Relaxed structures: Si0.5Ge0.375Sn0.125/Si0.03125Ge0.96875 on Ge(110)

Each layer is strained to the substrate's lattice, and an alloy is one quasirandom cell.

A superlattice of the two layers (Ge86Si34Sn8), relaxed in r2SCAN:
128
Lattice="7.9903 0 0 0 11.3 0 0 0 31.9003" pbc="T T T"
Si 2.004 9.867 0.95
Ge 7.983 11.167 0.884
Si 2.008 4.316 0.983
Si 5.968 4.283 0.963
Si 3.987 5.623 0.984
Si 5.974 9.839 0.97
Ge 3.987 11.244 1.013
Si 7.987 5.609 1.059
Si 5.881 2.857 2.809
Sn 0.004 1.451 2.937
Ge 6.019 8.378 2.876
Ge 1.967 8.491 2.901
Ge 3.965 1.437 2.981
Ge 2.078 2.991 2.969
Si 0.043 7.041 2.963
Ge 3.946 7.036 2.952
Sn 5.988 4.376 4.838
Si 3.889 0.062 4.967
Si 0.101 5.807 4.984
Si 3.894 5.794 5.025
Ge 2.036 9.846 4.961
Sn 5.966 9.865 5.02
Ge 0.115 0.016 5.084
Ge 2 4.318 5.052
Si 0.153 1.364 7.029
Ge 3.847 1.358 6.978
Sn 6.02 2.76 7.035
Si 1.973 2.861 7.027
Si 4 7.047 7.018
Si 0.001 7.051 7.013
Ge 2.02 8.435 7.006
Si 5.98 8.342 7.076
Si 2.007 4.301 8.911
Si 3.969 5.643 8.921
Si 2.007 9.834 8.946
Si 5.989 9.817 8.904
Ge 0.027 11.16 8.879
Si 5.976 4.363 9.014
Si 0.024 5.649 8.959
Ge 3.971 11.21 8.958
Si 5.886 2.894 10.825
Ge 6.025 8.387 10.836
Ge 3.98 1.445 10.911
Sn 7.983 1.457 10.936
Ge 2.079 2.985 10.908
Si 0.049 7.044 10.891
Ge 3.95 7.037 10.906
Ge 1.971 8.477 10.891
Si 3.897 0.068 12.9
Sn 5.987 4.372 12.881
Si 0.102 5.803 12.905
Ge 2.041 9.865 12.919
Ge 2.005 4.322 12.989
Si 3.899 5.804 12.987
Sn 5.963 9.865 12.983
Ge 0.111 0.011 13.085
Ge 3.84 1.349 14.915
Si 1.975 2.845 14.944
Si 0.014 7.082 14.904
Si 0.169 1.343 15.047
Sn 6.025 2.715 15.043
Si 3.996 7.082 14.967
Si 5.995 8.353 15.041
Ge 2.013 8.468 14.962
Ge 1.998 4.218 16.913
Ge 0.032 5.686 16.887
Ge 3.971 5.669 16.917
Ge 6.035 9.88 16.907
Ge 3.973 11.251 16.923
Ge 1.971 9.858 16.985
Si 0.04 11.275 16.953
Ge 6 4.319 17.057
Ge 4.01 1.405 18.908
Ge 7.988 1.381 18.911
Ge 1.996 2.804 18.916
Ge 0.009 7.058 18.926
Ge 3.998 7.068 18.93
Ge 6.005 8.487 18.931
Ge 6.006 2.832 18.982
Ge 1.998 8.462 18.979
Ge 4.004 0.005 20.926
Ge 7.989 0.001 20.937
Ge 1.999 4.219 20.923
Ge 0 5.635 20.926
Ge 4.003 5.638 20.929
Ge 2.001 9.897 20.95
Ge 5.997 9.882 20.938
Ge 6 4.216 20.984
Ge 3.997 1.408 22.935
Ge 1.994 2.815 22.935
Ge 0.005 7.054 22.928
Ge 3.994 7.061 22.931
Ge 1.996 8.478 22.942
Ge 5.998 8.471 22.934
Ge 0.002 1.385 22.959
Ge 5.999 2.811 22.973
Ge 1.998 4.233 24.934
Ge 5.991 4.237 24.949
Ge 0.001 5.649 24.941
Ge 3.993 5.65 24.932
Ge 1.968 9.901 24.935
Ge 6.021 9.9 24.926
Si 0.001 11.288 24.913
Ge 3.993 11.289 24.93
Ge 3.991 1.4 26.931
Ge 7.989 1.376 26.87
Ge 1.988 2.808 26.926
Ge 5.997 2.804 26.923
Ge 3.99 7.069 26.926
Ge 1.99 8.483 26.934
Ge 5.995 8.48 26.926
Ge 0 7.06 26.95
Ge 3.989 0 28.943
Ge 7.987 0.005 28.895
Ge 1.988 4.215 28.937
Ge 5.993 4.223 28.909
Ge 3.99 5.632 28.916
Ge 1.989 9.877 28.945
Ge 5.991 9.883 28.929
Ge 7.986 5.644 28.956
Ge 3.998 1.418 30.948
Ge 7.976 1.416 30.892
Ge 5.988 2.857 30.929
Ge 3.996 7.025 30.933
Ge 2.001 8.441 30.936
Ge 5.977 8.459 30.923
Ge 1.991 2.837 30.973
Ge 7.977 7.028 30.992
